Relaxed structures from a DFT study of Si on Ga's site at the As core of the 90° Shockley partial in GaAs (F-43m)

They can include metastable forms and reference structures, such as a clean host or a free molecule. Learned potentials proposed many of the starting structures, and made any amorphous part.

The defect in the dipole's cell (As288Ga287Si, charge -1), relaxed in r2SCAN:
576
Lattice="19.6274 -19.6999 0.0151 21.968 19.6999 -0.0305 0 0 16.0337" pbc="T T T"
As 20.433 -16.829 0.029
Ga 22.723 -16.002 0.022
As 15.67 -13.552 0.028
As 22.62 -13.546 0.014
Ga 17.991 -12.723 0.025
As 10.982 -10.264 0.031
As 17.964 -10.259 0.015
Ga 13.314 -9.423 0.008
Ga 20.284 -9.44 0.009
As 20.319 -6.98 0.005
Ga 29.468 -6.245 -0.001
Ga 8.597 -6.119 0.024
Ga 15.702 -6.142 0.003
As 8.505 -3.662 0.025
Ga 3.812 -2.867 0.026
Ga 18.189 -2.869 -0.003
As 18.532 -0.424 -0.005
As 38.172 -0.421 0.011
Ga 1.124 0.414 0.039
As 35.421 2.781 0.043
As 21.142 2.872 -0.012
Ga 37.729 3.681 0.018
Ga 16.643 3.753 -0.006
As 30.602 6.1 0.024
As 16.711 6.189 -0.002
As 23.584 6.161 -0.008
Ga 32.944 6.941 0.016
Ga 19.003 6.997 -0.009
Ga 25.917 6.971 -0.004
As 19.021 9.445 -0.003
As 25.949 9.434 -0.001
Ga 14.426 10.209 0.012
Ga 21.321 10.266 -0.006
Ga 28.276 10.257 0.012
As 14.388 12.649 0.041
As 21.28 12.721 -0.004
As 28.248 12.722 0.001
Ga 16.655 13.497 0.024
Ga 23.585 13.543 -0.005
As 23.474 15.997 -0.008
Ga 18.826 16.835 0.028
As 36.161 -3.727 0.074
Ga 31.755 -2.966 0.084
As 3.462 -0.416 0.091
Ga 35.81 0.305 0.075
Ga 7.915 0.396 0.064
Ga 30.592 3.611 0.06
Ga 13.888 0.619 0.268
As 32.225 -0.663 0.422
Ga 11.646 0.609 1.306
Ga 12.178 -6.054 1.949
As 12.241 -3.571 1.856
As 28.733 -0.476 1.934
Ga 24.326 0.421 1.923
As 10.972 2.931 1.897
Ga 8.71 7.018 1.943
As 16.983 -16.824 2.038
Ga 19.284 -15.991 2.034
As 19.17 -13.538 2.024
As 26.051 -13.504 1.99
Ga 14.468 -12.758 2.034
Ga 21.474 -12.719 2.017
As 14.466 -10.271 2.019
As 21.436 -10.264 2.01
As 28.315 -10.249 1.981
Ga 30.627 -9.489 1.992
Ga 9.819 -9.396 2.037
Ga 16.798 -9.438 2.021
Ga 23.737 -9.437 2.005
As 30.621 -7.058 1.989
As 16.838 -6.968 2.022
As 23.761 -6.985 2.001
As 9.829 -6.902 2.024
Ga 19.175 -6.154 2.011
Ga 26.065 -6.178 1.991
As 5.026 -3.671 2.038
As 19.304 -3.693 2.013
As 26.154 -3.725 1.987
Ga 21.641 -2.858 1.994
Ga 28.455 -2.93 1.977
Ga 14.683 -2.81 1.979
As 21.966 -0.409 1.979
Ga 17.498 0.412 2.025
Ga 39.304 0.425 2.004
As 4.243 2.872 2.011
As 17.717 2.87 1.998
As 24.638 2.87 1.977
Ga 34.166 3.535 2.045
Ga 20.02 3.702 1.996
Ga 27.016 3.66 1.982
Ga 6.497 3.754 1.966
Ga 13.214 3.82 1.966
As 34.104 6.049 2.016
As 27.091 6.133 1.994
As 13.271 6.24 1.995
As 20.127 6.159 1.996
Ga 29.442 6.936 2.035
Ga 15.574 6.988 2.002
Ga 22.438 6.987 1.996
As 15.579 9.425 2.013
As 22.473 9.446 2
As 29.464 9.427 2.016
Ga 17.868 10.243 2.003
Ga 24.789 10.271 2.001
As 17.834 12.693 2.005
As 24.762 12.732 2.003
Ga 20.121 13.526 2.002
Ga 27.081 13.568 2.008
As 20.011 15.976 1.998
Ga 22.292 16.82 1.995
As 21.988 19.274 2.001
Ga 32.907 -6.244 2.078
As 32.897 -3.789 2.128
Si 35.098 -2.887 2.055
Ga 7.347 -2.794 2.073
As 34.703 -0.56 2.099
As 15.21 -0.4 2.057
Ga 4.66 0.423 2.079
As 31.715 2.732 2.093
As 7.041 -0.339 2.21
Ga 31.034 0.33 2.256
As 11.756 -0.363 3.634
Ga 11.192 -2.752 3.917
Ga 27.633 0.395 3.9
Ga 35.981 0.354 3.938
Ga 9.86 3.801 3.926
As 9.849 6.233 3.939
As 20.442 -16.825 4.039
Ga 22.733 -15.997 4.034
As 15.687 -13.546 4.032
As 22.622 -13.545 4.021
Ga 18.003 -12.719 4.027
Ga 24.913 -12.721 4.009
As 10.982 -10.27 4.034
As 17.973 -10.26 4.02
As 24.87 -10.273 4.005
Ga 27.165 -9.472 3.989
Ga 13.304 -9.393 4.013
Ga 20.29 -9.441 4.014
As 20.325 -6.984 4.01
As 27.165 -7.039 3.992
As 13.322 -6.902 3.989
Ga 29.474 -6.316 3.99
Ga 22.637 -6.154 4.003
Ga 15.678 -6.111 4.023
Ga 8.674 -6.004 4.034
As 29.499 -3.904 3.951
As 22.755 -3.699 3.997
As 36.216 -3.735 3.988
As 15.775 -3.644 4.03
As 8.7 -3.496 4.04
Ga 3.787 -2.877 4.032
Ga 25.07 -2.878 3.988
Ga 18.157 -2.849 4.013
As 3.459 -0.421 4.032
As 25.333 -0.425 3.971
Ga 1.143 0.421 4.021
Ga 14.055 0.395 4.045
Ga 20.861 0.423 4.012
As 28.15 2.819 4.009
As 35.457 2.802 4.026
As 14.287 2.87 3.953
As 21.153 2.875 3.996
As 7.577 2.997 3.996
Ga 16.581 3.685 3.995
Ga 23.488 3.703 3.985
Ga 37.756 3.694 4.009
As 16.682 6.141 4.003
As 23.596 6.166 3.994
Ga 32.944 6.933 4.016
Ga 12.139 7.02 3.997
Ga 18.98 6.967 4
Ga 25.929 6.986 3.993
As 12.13 9.447 3.999
As 19.009 9.421 4.004
As 25.97 9.457 4.001
Ga 14.435 10.209 4.02
Ga 21.309 10.252 4.004
Ga 28.303 10.299 4.01
As 14.412 12.642 4.049
As 21.273 12.707 4.007
As 28.306 12.784 4.006
Ga 16.678 13.492 4
Ga 23.575 13.533 4.005
As 23.457 15.987 4.004
Ga 18.878 16.837 3.992
As 18.515 -0.405 4.069
As 38.302 -0.416 4.051
Ga 30.586 3.577 4.091
As 30.602 6.076 4.06
Ga 31.715 -3.003 4.17
Ga 8.076 0.608 4.296
As 31.214 -0.611 4.637
Ga 10.314 0.599 5.331
As 28.904 -0.607 5.726
Ga 28.462 -3.005 5.939
As 10.944 2.923 5.907
Ga 19.283 -15.991 6.047
As 19.171 -13.536 6.036
As 26.047 -13.504 6.027
Ga 14.511 -12.707 6.031
Ga 21.476 -12.719 6.028
As 21.437 -10.263 6.02
As 28.311 -10.257 5.994
As 14.485 -10.238 6.015
Ga 30.612 -9.475 6.019
Ga 9.819 -9.398 6.035
Ga 16.815 -9.426 6.021
Ga 23.738 -9.438 6.007
As 16.852 -6.966 6.013
As 23.762 -6.988 6.006
As 30.607 -7.046 6.018
As 9.827 -6.905 6.036
Ga 19.184 -6.153 6.012
Ga 26.068 -6.193 5.997
Ga 12.174 -6.055 6.013
As 4.999 -3.7 6.029
As 19.311 -3.697 6.005
As 26.155 -3.748 5.987
As 12.227 -3.567 6.01
Ga 21.645 -2.863 6.001
Ga 35.076 -2.894 6.022
Ga 7.307 -2.814 6.024
As 21.967 -0.415 6.009
As 34.879 -0.442 5.951
Ga 24.281 0.44 5.983
Ga 39.382 0.437 6.043
As 4.237 2.876 6.028
As 17.695 2.867 6.005
As 24.619 2.884 5.997
Ga 13.234 3.714 5.967
Ga 20.012 3.691 5.997
Ga 26.981 3.698 5.983
Ga 34.265 3.67 6.034
Ga 6.501 3.755 6.026
As 34.161 6.14 6.019
As 13.259 6.164 5.984
As 20.121 6.153 6.004
As 27.078 6.16 6.005
Ga 8.711 7.004 5.961
Ga 15.555 6.966 6.006
Ga 22.435 6.977 5.999
Ga 29.427 6.963 6.033
As 15.572 9.41 6.021
As 22.468 9.436 6.007
As 29.458 9.444 6.02
Ga 17.863 10.24 6.003
Ga 24.784 10.256 6.006
As 17.832 12.692 6.004
As 24.75 12.716 6.008
Ga 20.121 13.529 6.013
Ga 27.067 13.546 6.005
As 20.001 15.981 6.008
Ga 22.291 16.824 6.012
As 22.069 19.288 6.037
As 16.98 -16.821 6.054
Ga 32.901 -6.272 6.069
As 32.875 -3.841 6.12
Ga 14.638 -2.781 6.057
As 6.758 -0.403 6.103
Ga 4.479 0.413 6.074
Ga 17.321 0.421 6.067
As 31.927 2.813 6.115
As 14.929 -0.331 6.196
Ga 32.612 0.429 6.353
As 10.203 -0.389 7.64
Ga 27.876 0.413 7.838
Ga 10.814 -2.777 7.919
As 25.483 -0.418 7.914
Ga 9.875 3.769 7.927
Ga 22.731 -15.995 8.045
As 15.683 -13.532 8.043
As 22.629 -13.537 8.033
Ga 18.003 -12.711 8.04
Ga 24.91 -12.678 8.019
As 10.982 -10.258 8.044
As 17.971 -10.25 8.031
As 24.881 -10.234 8.014
Ga 13.314 -9.419 8.022
Ga 20.29 -9.434 8.024
Ga 27.185 -9.435 7.998
As 20.324 -6.975 8.02
As 27.204 -6.988 8.003
As 13.353 -6.945 7.996
Ga 22.641 -6.151 8.011
Ga 29.508 -6.195 8.016
Ga 8.596 -6.118 8.042
Ga 15.701 -6.141 8.02
As 36.229 -3.78 8.003
As 8.502 -3.662 8.044
As 15.828 -3.684 8.012
As 22.766 -3.692 8.003
As 29.566 -3.741 7.996
Ga 18.186 -2.867 8.014
Ga 25.088 -2.861 7.982
As 18.527 -0.422 8.013
As 38.251 -0.43 8.02
Ga 20.845 0.426 7.995
Ga 35.943 0.382 7.953
As 35.455 2.823 8.043
As 7.632 2.877 8.006
As 21.139 2.876 8.007
As 28.188 2.853 7.959
As 14.361 3.001 8.004
Ga 23.473 3.709 8
Ga 37.764 3.709 8.032
Ga 16.642 3.755 8.01
As 30.604 6.1 8.032
As 9.842 6.204 7.959
As 16.71 6.191 8.012
As 23.581 6.165 8.01
Ga 32.944 6.949 8.019
Ga 12.139 6.98 7.985
Ga 19.001 7.003 8.009
Ga 25.914 6.974 8.012
As 12.133 9.411 7.992
As 25.946 9.437 8.017
As 19.017 9.453 8.015
Ga 14.428 10.209 8.027
Ga 21.319 10.267 8.013
Ga 28.274 10.259 8.025
As 21.279 12.72 8.02
As 28.245 12.724 8.017
Ga 16.683 13.481 8.01
Ga 23.584 13.542 8.017
As 23.471 15.995 8.018
Ga 18.853 16.808 8.02
As 20.444 -16.825 8.056
Ga 3.811 -2.87 8.05
As 3.489 -0.416 8.131
Ga 1.165 0.421 8.1
Ga 7.914 0.395 8.084
Ga 30.6 3.611 8.064
As 14.404 12.646 8.06
Ga 31.877 -3.007 8.181
Ga 13.888 0.619 8.285
As 32.445 -0.621 8.652
Ga 11.646 0.608 9.322
As 34.693 -0.601 9.811
As 12.241 -3.57 9.873
As 28.754 -0.468 9.902
Ga 24.321 0.425 9.934
As 10.972 2.93 9.913
As 19.172 -13.534 10.042
As 26.048 -13.508 10.008
Ga 14.471 -12.749 10.046
Ga 21.477 -12.716 10.034
As 14.466 -10.265 10.035
As 21.439 -10.261 10.026
As 28.305 -10.261 9.998
Ga 30.613 -9.51 10.006
Ga 16.8 -9.435 10.037
Ga 23.74 -9.433 10.021
As 30.602 -7.085 10.006
As 16.839 -6.966 10.038
As 23.767 -6.981 10.014
As 9.829 -6.901 10.04
Ga 19.175 -6.153 10.026
Ga 26.071 -6.172 10.003
Ga 12.178 -6.053 9.966
As 19.305 -3.692 10.027
As 26.162 -3.716 9.991
Ga 35.1 -3.016 10.033
Ga 21.643 -2.857 10.005
Ga 28.465 -2.925 9.992
Ga 14.683 -2.81 9.997
As 21.965 -0.408 9.992
Ga 17.498 0.414 10.044
Ga 39.28 0.429 10.043
As 4.244 2.869 10.034
As 17.716 2.873 10.015
As 24.637 2.872 9.991
Ga 34.152 3.563 10.034
Ga 20.018 3.707 10.014
Ga 27.014 3.661 9.996
Ga 6.496 3.752 9.986
Ga 13.214 3.819 9.982
As 27.091 6.135 10.008
As 34.101 6.068 10.021
As 13.272 6.238 10.011
As 20.124 6.166 10.016
Ga 29.439 6.944 10.042
Ga 8.705 7.009 9.96
Ga 15.575 6.987 10.018
Ga 22.436 6.99 10.016
As 15.579 9.422 10.029
As 22.469 9.448 10.021
As 29.463 9.432 10.027
Ga 17.865 10.255 10.024
Ga 24.786 10.271 10.021
As 17.822 12.704 10.032
As 24.759 12.731 10.025
Ga 20.11 13.529 10.025
Ga 27.079 13.566 10.028
As 19.997 15.98 10.028
Ga 22.279 16.817 10.022
As 21.969 19.274 10.036
As 16.986 -16.818 10.06
Ga 19.29 -15.987 10.057
Ga 9.82 -9.395 10.052
Ga 32.887 -6.307 10.104
As 5.022 -3.673 10.062
Ga 7.346 -2.796 10.094
As 15.21 -0.399 10.075
Ga 4.672 0.422 10.114
As 31.701 2.766 10.117
As 32.856 -3.884 10.198
As 7.05 -0.341 10.236
Ga 31.016 0.379 10.344
As 11.757 -0.363 11.652
Ga 11.193 -2.752 11.934
Ga 27.652 0.386 11.901
Ga 9.862 3.798 11.943
As 15.674 -13.548 12.048
As 22.618 -13.548 12.039
Ga 17.996 -12.723 12.043
Ga 24.909 -12.725 12.027
As 17.969 -10.263 12.036
As 24.862 -10.279 12.022
Ga 27.157 -9.481 12.007
Ga 13.304 -9.392 12.031
Ga 20.287 -9.444 12.03
As 20.324 -6.986 12.024
As 27.151 -7.048 12.008
As 13.323 -6.902 12.006
Ga 29.459 -6.334 12.006
Ga 22.636 -6.155 12.016
Ga 15.679 -6.111 12.04
As 29.45 -3.922 11.981
As 22.755 -3.7 12.007
As 15.777 -3.644 12.047
Ga 25.069 -2.876 11.995
Ga 18.16 -2.849 12.029
As 25.342 -0.424 11.973
As 38.072 -0.428 11.98
Ga 1.123 0.416 12.05
Ga 20.867 0.422 12.03
Ga 35.682 0.4 11.999
As 28.147 2.818 12.021
As 35.411 2.849 12.032
As 14.287 2.871 11.971
As 21.154 2.875 12.011
As 7.579 2.994 12.013
Ga 16.581 3.686 12.013
Ga 23.49 3.701 12.002
Ga 37.746 3.691 12.021
As 16.681 6.143 12.021
As 9.848 6.229 11.955
As 23.597 6.164 12.011
Ga 32.943 6.934 12.035
Ga 12.137 7.014 12.012
Ga 18.977 6.975 12.022
Ga 25.931 6.983 12.012
As 12.127 9.439 12.013
As 19.002 9.433 12.029
As 25.971 9.454 12.018
Ga 14.435 10.194 12.04
Ga 21.304 10.257 12.026
Ga 28.304 10.297 12.027
As 21.262 12.713 12.031
As 28.308 12.781 12.023
Ga 16.67 13.507 12.044
Ga 23.567 13.534 12.026
As 23.444 15.987 12.031
Ga 18.831 16.823 12.025
As 20.44 -16.828 12.06
Ga 22.732 -15.999 12.054
As 10.983 -10.269 12.051
Ga 8.676 -6.007 12.052
As 36.207 -3.744 12.09
As 8.702 -3.499 12.057
Ga 3.777 -2.879 12.055
As 3.445 -0.423 12.056
As 18.519 -0.405 12.087
Ga 14.055 0.396 12.063
Ga 30.564 3.618 12.111
As 30.593 6.102 12.071
As 14.414 12.619 12.073
Ga 31.666 -3.046 12.18
Ga 8.083 0.607 12.318
As 31.137 -0.643 12.601
Ga 10.319 0.6 13.352
As 28.866 -0.637 13.749
As 10.946 2.924 13.925
As 26.044 -13.509 14.044
Ga 21.465 -12.729 14.045
As 21.426 -10.272 14.037
As 28.304 -10.268 14.011
As 14.483 -10.242 14.033
Ga 30.605 -9.489 14.031
Ga 16.813 -9.429 14.039
Ga 23.728 -9.448 14.024
As 30.589 -7.066 14.035
As 16.852 -6.968 14.029
As 23.748 -6.998 14.022
Ga 19.184 -6.154 14.028
Ga 26.052 -6.206 14.015
Ga 12.175 -6.056 14.03
As 26.118 -3.76 14.006
As 5.001 -3.703 14.044
As 19.314 -3.698 14.021
As 12.229 -3.567 14.026
Ga 28.42 -3.037 13.974
Ga 21.649 -2.865 14.016
Ga 7.308 -2.815 14.04
As 21.981 -0.417 14.023
As 34.698 -0.436 14.039
Ga 24.301 0.432 14
Ga 39.222 0.414 14.009
As 4.238 2.873 14.044
As 17.696 2.866 14.023
As 24.622 2.878 14.014
Ga 13.235 3.716 13.985
Ga 20.014 3.69 14.014
Ga 26.983 3.69 14.004
Ga 6.501 3.752 14.042
As 34.154 6.134 14.042
As 13.259 6.165 14.002
As 20.123 6.151 14.02
As 27.08 6.154 14.023
Ga 8.708 6.996 13.976
Ga 15.556 6.963 14.027
Ga 22.437 6.975 14.016
As 15.571 9.406 14.044
As 22.469 9.434 14.023
As 29.458 9.445 14.039
Ga 17.856 10.25 14.036
Ga 24.786 10.254 14.023
As 17.816 12.707 14.049
As 24.751 12.714 14.023
Ga 20.105 13.54 14.035
Ga 27.068 13.543 14.021
As 19.972 15.995 14.045
Ga 22.266 16.829 14.036
As 21.961 19.286 14.019
As 16.951 -16.829 14.064
Ga 19.264 -16.003 14.06
As 19.157 -13.547 14.052
Ga 14.503 -12.713 14.053
Ga 9.821 -9.401 14.056
As 9.829 -6.908 14.054
Ga 32.88 -6.29 14.075
As 32.826 -3.871 14.132
Ga 35.004 -2.877 14.064
Ga 14.64 -2.781 14.074
As 6.759 -0.404 14.119
Ga 4.481 0.411 14.086
Ga 17.323 0.42 14.084
As 31.88 2.848 14.115
Ga 34.226 3.662 14.076
Ga 29.426 6.966 14.058
As 14.93 -0.331 14.214
Ga 32.361 0.442 14.364
As 10.204 -0.39 15.658
Ga 10.816 -2.778 15.935
As 25.494 -0.425 15.942
Ga 27.895 0.401 15.879
Ga 9.876 3.771 15.944
Ga 24.901 -12.69 16.035
As 24.866 -10.25 16.031
Ga 27.168 -9.458 16.015
As 27.171 -7.021 16.022
As 13.354 -6.948 16.013
Ga 22.636 -6.155 16.03
As 29.498 -3.819 16.018
As 15.83 -3.685 16.029
As 22.759 -3.695 16.025
Ga 25.081 -2.866 16.012
Ga 20.853 0.422 16.01
As 28.187 2.846 15.983
As 7.633 2.877 16.022
As 14.362 3.001 16.022
Ga 23.476 3.704 16.017
As 9.842 6.205 15.976
Ga 12.139 6.982 16.004
As 12.131 9.413 16.009
